Relaxed structures from a DFT study of pyrrole adsorbed on amorphous HfO2 with 6.7 OH per nm²

They can include metastable forms and reference structures, such as a clean host or a free molecule. Learned potentials proposed many of the starting structures, and made any amorphous part.

A slab (C4H19Hf28NO63), relaxed in r2SCAN+rVV10 with the first 49 atoms held:
115
Lattice="11.0452 0 0 -0.3012 10.8186 0 0 0 34" pbc="T T F"
H 3.936 6.808 5
O 4.146 7.473 5.655
H 0.503 1.544 6.021
H 2.618 3.776 6.006
O 1.034 0.885 6.479
O 1.971 3.436 6.627
H 6.892 8.544 6.691
O 1.544 9.102 6.869
O 9.528 8.735 7.066
Hf 3.057 7.979 7.209
H 4.377 10.627 7.22
O 2.018 6.307 7.3
O 4.565 9.685 7.311
O 6.901 8.257 7.61
Hf -0.088 9.996 7.559
O 10.165 4.413 7.75
Hf 2.333 1.742 7.914
O 4.261 1.958 7.916
Hf 1.026 4.792 7.981
H 6.879 6.044 7.958
O 9.872 0.572 8.287
O 6.962 5.309 8.578
O 7.571 2.533 8.751
Hf 8.725 8.243 8.782
O 1.72 0.124 8.932
Hf 5.617 9.168 9.042
O 1.548 3.061 9.13
Hf 8.717 4.309 9.109
O 3.958 7.954 9.117
Hf 5.618 2.347 9.356
O 9.403 6.454 9.389
O 10.53 9.066 9.431
O 5.564 0.263 9.567
Hf 8.797 1.012 9.78
O 7.66 9.826 9.836
O 0.983 5.385 9.872
O 5.046 4.194 9.951
O 6.887 7.56 9.973
O 9.74 2.813 10.215
Hf 6.206 5.764 10.69
O 1.466 8.172 10.661
Hf 0.733 10.249 10.7
Hf -0.152 6.857 10.828
Hf 0.517 3.438 10.92
O 7.726 4.499 10.956
O 4.279 2.079 11.061
O 6.846 1.814 11.203
Hf 3.387 7.977 11.179
O 5.192 9.052 11.168
O 9.97 0.163 11.248
O 0.987 1.479 11.336
O 4.176 6.113 11.332
O 2.801 10.165 11.542
Hf 5.172 0.302 11.636
O 10.293 5.041 11.591
Hf 4.028 3.999 11.764
O 9.397 8.088 11.788
Hf 7.372 8.709 11.759
O 2.09 3.881 12.159
O 6.731 6.888 12.472
O 6.684 10.462 12.537
Hf 7.48 3.122 12.616
O 5.772 4.242 12.611
O 0.457 9.889 12.718
O 0.389 6.869 12.92
Hf 10.784 1.062 12.979
O 8.852 1.716 13.239
O -0.074 3.156 13.21
O 3.005 8.108 13.249
O 4.387 0.203 13.506
Hf 10.219 5.146 13.575
Hf 10.148 8.579 13.731
Hf 2.241 10.085 13.74
O 8.278 4.694 13.808
H 5.794 4.862 13.926
O 7.939 8.751 13.855
O 3.188 5.21 14.023
O 1.579 1.226 14.052
O 6.568 1.88 14.131
Hf 7.932 0.147 14.206
Hf 1.854 3.325 14.151
O 3.899 2.878 14.295
O 9.643 10.496 14.325
Hf 7.416 6.691 14.38
Hf 1.917 6.804 14.385
O 9.457 6.828 14.626
O 0.734 5.042 14.824
O 5.874 5.303 14.847
O 0.971 8.62 14.882
Hf 4.916 1.319 15.077
O 6.103 10.608 15.627
O 3.112 10.644 15.695
Hf 4.176 4.663 15.792
H 5.984 9.666 15.853
O 6.634 7.634 15.974
O 2.334 3.574 16.248
O 2.946 6.444 16.184
H 10.055 3.27 16.367
H 6.045 7.117 16.544
H 2.586 10.563 16.493
C 9.941 2.222 16.596
O 5.022 2.781 16.623
H 1.663 4.156 16.623
C 8.715 1.51 16.726
H 7.723 1.931 16.662
C 10.957 1.332 16.85
H 0.98 1.466 16.819
H 3.17 6.89 17.004
C 9.033 0.206 17.067
N 10.393 0.125 17.152
H 10.603 10.077 17.193
H 8.106 10.172 17.273
O 4.901 5.505 17.494
H 5.224 2.77 17.559
H 5.667 5.162 17.959

A slab (C4H19Hf28NO63), relaxed in r2SCAN+rVV10 with the first 49 atoms held:
115
Lattice="11.0452 0 0 -0.3012 10.8186 0 0 0 34" pbc="T T F"
H 3.936 6.808 5
O 4.146 7.473 5.655
H 0.503 1.544 6.021
H 2.618 3.776 6.006
O 1.034 0.885 6.479
O 1.971 3.436 6.627
H 6.892 8.544 6.691
O 1.544 9.102 6.869
O 9.528 8.735 7.066
Hf 3.057 7.979 7.209
H 4.377 10.627 7.22
O 2.018 6.307 7.3
O 4.565 9.685 7.311
O 6.901 8.257 7.61
Hf -0.088 9.996 7.559
O 10.165 4.413 7.75
Hf 2.333 1.742 7.914
O 4.261 1.958 7.916
Hf 1.026 4.792 7.981
H 6.879 6.044 7.958
O 9.872 0.572 8.287
O 6.962 5.309 8.578
O 7.571 2.533 8.751
Hf 8.725 8.243 8.782
O 1.72 0.124 8.932
Hf 5.617 9.168 9.042
O 1.548 3.061 9.13
Hf 8.717 4.309 9.109
O 3.958 7.954 9.117
Hf 5.618 2.347 9.356
O 9.403 6.454 9.389
O 10.53 9.066 9.431
O 5.564 0.263 9.567
Hf 8.797 1.012 9.78
O 7.66 9.826 9.836
O 0.983 5.385 9.872
O 5.046 4.194 9.951
O 6.887 7.56 9.973
O 9.74 2.813 10.215
Hf 6.206 5.764 10.69
O 1.466 8.172 10.661
Hf 0.733 10.249 10.7
Hf -0.152 6.857 10.828
Hf 0.517 3.438 10.92
O 7.726 4.499 10.956
O 4.279 2.079 11.061
O 6.846 1.814 11.203
Hf 3.387 7.977 11.179
O 5.192 9.052 11.168
O 9.949 0.167 11.264
O 0.977 1.477 11.337
O 4.176 6.112 11.332
O 2.794 10.176 11.54
Hf 5.15 0.298 11.639
O 10.293 5.038 11.591
Hf 7.383 8.701 11.749
Hf 4.029 4.003 11.781
O 9.405 8.092 11.795
O 2.087 3.874 12.157
O 6.742 6.882 12.47
O 6.691 10.461 12.499
Hf 7.477 3.116 12.594
O 5.784 4.248 12.613
O 0.446 9.903 12.725
O 0.397 6.87 12.914
Hf 10.782 1.063 12.985
O -0.074 3.156 13.226
O 3.022 8.114 13.239
O 8.858 1.734 13.283
O 4.416 0.153 13.524
Hf 10.245 5.161 13.575
O 8.302 4.666 13.84
Hf 10.162 8.595 13.754
O 7.936 8.761 13.846
Hf 2.244 10.086 13.76
H 5.812 4.867 13.931
O 3.216 5.197 14.005
O 1.556 1.222 14.07
O 6.553 1.862 14.083
Hf 7.902 0.133 14.165
Hf 1.863 3.32 14.158
O 3.89 2.846 14.267
Hf 7.422 6.707 14.384
Hf 1.947 6.798 14.372
O 9.628 10.515 14.39
O 9.461 6.832 14.614
O 0.76 5.048 14.812
O 5.898 5.307 14.852
O 0.991 8.615 14.855
Hf 4.922 1.326 15.091
H 8.534 3.627 15.405
O 3.098 10.687 15.703
O 6.185 10.661 15.672
Hf 4.198 4.661 15.802
O 6.658 7.627 15.983
H 6.09 9.738 15.971
H 9.582 1.388 16.062
O 2.99 6.473 16.146
O 2.377 3.56 16.235
N 8.555 3.248 16.352
H 2.502 10.738 16.456
O 5.098 2.816 16.584
H 6.085 7.124 16.58
C 8.978 1.998 16.718
H 1.704 4.084 16.685
H 3.161 6.897 16.99
H 5.869 2.893 17.168
H 7.513 4.838 17.305
C 7.919 3.842 17.399
O 4.87 5.505 17.513
C 8.607 1.792 18.03
H 5.37 5.018 18.17
C 7.933 2.961 18.465
H 8.812 0.908 18.611
H 7.537 3.151 19.451

A slab (C4H19Hf28NO63), relaxed in r2SCAN+rVV10 with the first 49 atoms held:
115
Lattice="11.0452 0 0 -0.3012 10.8186 0 0 0 34" pbc="T T F"
H 3.936 6.808 5
O 4.146 7.473 5.655
H 0.503 1.544 6.021
H 2.618 3.776 6.006
O 1.034 0.885 6.479
O 1.971 3.436 6.627
H 6.892 8.544 6.691
O 1.544 9.102 6.869
O 9.528 8.735 7.066
Hf 3.057 7.979 7.209
H 4.377 10.627 7.22
O 2.018 6.307 7.3
O 4.565 9.685 7.311
O 6.901 8.257 7.61
Hf -0.088 9.996 7.559
O 10.165 4.413 7.75
Hf 2.333 1.742 7.914
O 4.261 1.958 7.916
Hf 1.026 4.792 7.981
H 6.879 6.044 7.958
O 9.872 0.572 8.287
O 6.962 5.309 8.578
O 7.571 2.533 8.751
Hf 8.725 8.243 8.782
O 1.72 0.124 8.932
Hf 5.617 9.168 9.042
O 1.548 3.061 9.13
Hf 8.717 4.309 9.109
O 3.958 7.954 9.117
Hf 5.618 2.347 9.356
O 9.403 6.454 9.389
O 10.53 9.066 9.431
O 5.564 0.263 9.567
Hf 8.797 1.012 9.78
O 7.66 9.826 9.836
O 0.983 5.385 9.872
O 5.046 4.194 9.951
O 6.887 7.56 9.973
O 9.74 2.813 10.215
Hf 6.206 5.764 10.69
O 1.466 8.172 10.661
Hf 0.733 10.249 10.7
Hf -0.152 6.857 10.828
Hf 0.517 3.438 10.92
O 7.726 4.499 10.956
O 4.279 2.079 11.061
O 6.846 1.814 11.203
Hf 3.387 7.977 11.179
O 5.192 9.052 11.168
O 9.954 0.174 11.271
O 0.99 1.488 11.344
O 4.181 6.13 11.35
Hf 5.155 0.302 11.637
O 10.29 5.048 11.603
O 2.783 10.192 11.561
Hf 7.385 8.702 11.742
Hf 4.04 3.951 11.823
O 9.412 8.102 11.791
O 2.067 4.013 12.147
O 6.759 6.903 12.474
O 6.697 10.468 12.482
Hf 7.484 3.151 12.592
O 5.816 4.329 12.599
O 0.439 9.916 12.732
O 0.388 6.883 12.931
Hf 10.777 1.07 12.983
O -0.061 3.156 13.195
O 8.854 1.742 13.305
O 2.993 8.114 13.251
O 4.474 0.064 13.544
Hf 10.242 5.156 13.589
Hf 10.151 8.607 13.744
O 3.87 2.792 13.763
O 8.302 4.698 13.841
O 7.953 8.788 13.838
Hf 2.251 10.094 13.761
H 5.793 4.925 13.918
O 6.518 1.901 14.02
Hf 7.867 0.156 14.149
O 1.547 1.23 14.064
Hf 1.875 3.331 14.098
O 3.228 5.244 14.129
Hf 7.45 6.724 14.387
Hf 1.907 6.823 14.389
O 9.619 10.54 14.437
O 9.488 6.851 14.625
O 0.778 5.016 14.821
O 5.883 5.379 14.843
O 0.98 8.652 14.876
Hf 4.804 1.482 14.955
O 3.364 0.027 15.701
O 6.479 0.047 15.701
Hf 4.221 4.886 15.887
H 9.955 2.576 15.987
O 6.739 7.651 15.999
H 10.734 0.228 16.055
O 2.758 3.313 16.077
H 6.033 9.982 16.074
O 2.906 6.581 16.224
O 5.316 3.06 16.349
H 6.269 3.208 16.337
H 2.698 0.265 16.359
H 6.165 7.187 16.627
C 10.639 2.21 16.739
N 11.004 0.898 16.776
H 2.16 3.157 16.828
H 3.031 7.088 17.029
O 4.915 5.759 17.564
C 0.824 0.685 17.806
C 0.221 2.858 17.788
H 0.112 3.902 18.039
H 0.9 10.516 18.016
H 5.545 5.301 18.126
C 1.006 1.888 18.464
H 1.613 2.043 19.342

A slab (C4H19Hf28NO63), relaxed in r2SCAN+rVV10 with the first 49 atoms held:
115
Lattice="11.0452 0 0 -0.3012 10.8186 0 0 0 34" pbc="T T F"
H 3.936 6.808 5
O 4.146 7.473 5.655
H 0.503 1.544 6.021
H 2.618 3.776 6.006
O 1.034 0.885 6.479
O 1.971 3.436 6.627
H 6.892 8.544 6.691
O 1.544 9.102 6.869
O 9.528 8.735 7.066
Hf 3.057 7.979 7.209
H 4.377 10.627 7.22
O 2.018 6.307 7.3
O 4.565 9.685 7.311
O 6.901 8.257 7.61
Hf -0.088 9.996 7.559
O 10.165 4.413 7.75
Hf 2.333 1.742 7.914
O 4.261 1.958 7.916
Hf 1.026 4.792 7.981
H 6.879 6.044 7.958
O 9.872 0.572 8.287
O 6.962 5.309 8.578
O 7.571 2.533 8.751
Hf 8.725 8.243 8.782
O 1.72 0.124 8.932
Hf 5.617 9.168 9.042
O 1.548 3.061 9.13
Hf 8.717 4.309 9.109
O 3.958 7.954 9.117
Hf 5.618 2.347 9.356
O 9.403 6.454 9.389
O 10.53 9.066 9.431
O 5.564 0.263 9.567
Hf 8.797 1.012 9.78
O 7.66 9.826 9.836
O 0.983 5.385 9.872
O 5.046 4.194 9.951
O 6.887 7.56 9.973
O 9.74 2.813 10.215
Hf 6.206 5.764 10.69
O 1.466 8.172 10.661
Hf 0.733 10.249 10.7
Hf -0.152 6.857 10.828
Hf 0.517 3.438 10.92
O 7.726 4.499 10.956
O 4.279 2.079 11.061
O 6.846 1.814 11.203
Hf 3.387 7.977 11.179
O 5.192 9.052 11.168
O 9.98 0.163 11.235
O 0.998 1.482 11.346
O 4.176 6.113 11.332
O 2.802 10.158 11.542
Hf 5.174 0.303 11.638
O 10.291 5.042 11.588
Hf 4.029 3.999 11.762
O 9.397 8.091 11.793
Hf 7.37 8.709 11.764
O 2.089 3.887 12.155
O 6.731 6.886 12.474
O 6.681 10.462 12.548
Hf 7.477 3.12 12.618
O 5.769 4.24 12.613
O 0.46 9.893 12.72
O 0.389 6.867 12.92
Hf 10.778 1.064 12.971
O 8.847 1.711 13.226
O -0.079 3.158 13.208
O 3.011 8.107 13.252
O 4.368 0.226 13.501
Hf 10.214 5.151 13.57
Hf 10.146 8.579 13.739
Hf 2.243 10.068 13.738
O 8.277 4.688 13.81
H 5.792 4.853 13.934
O 7.934 8.747 13.86
O 3.188 5.208 14.024
O 1.544 1.232 14.104
O 6.569 1.88 14.143
Hf 1.856 3.33 14.144
Hf 7.932 0.145 14.222
O 3.895 2.873 14.302
O 9.639 10.495 14.304
Hf 7.409 6.691 14.384
Hf 1.916 6.798 14.386
O 9.452 6.826 14.624
O 0.73 5.037 14.82
O 5.871 5.293 14.855
O 0.983 8.616 14.873
Hf 4.918 1.31 15.084
O 6.092 10.595 15.621
O 3.109 10.63 15.693
Hf 4.17 4.651 15.796
H 5.996 9.652 15.858
H 10.209 2.883 15.981
O 6.598 7.638 15.958
O 2.317 3.56 16.245
O 2.936 6.432 16.187
H 0.814 1.049 16.306
C 9.959 1.917 16.392
H 6.015 7.12 16.534
H 2.686 10.406 16.524
O 5.012 2.773 16.63
H 1.654 4.147 16.626
N 10.919 0.997 16.678
H 7.796 1.916 16.735
C 8.735 1.383 16.751
H 3.146 6.866 17.017
C 10.045 10.689 17.195
C 8.989 0.08 17.274
H 10.637 9.814 17.409
O 4.886 5.492 17.501
H 5.189 2.758 17.571
H 7.96 10.198 17.65
H 5.651 5.154 17.971
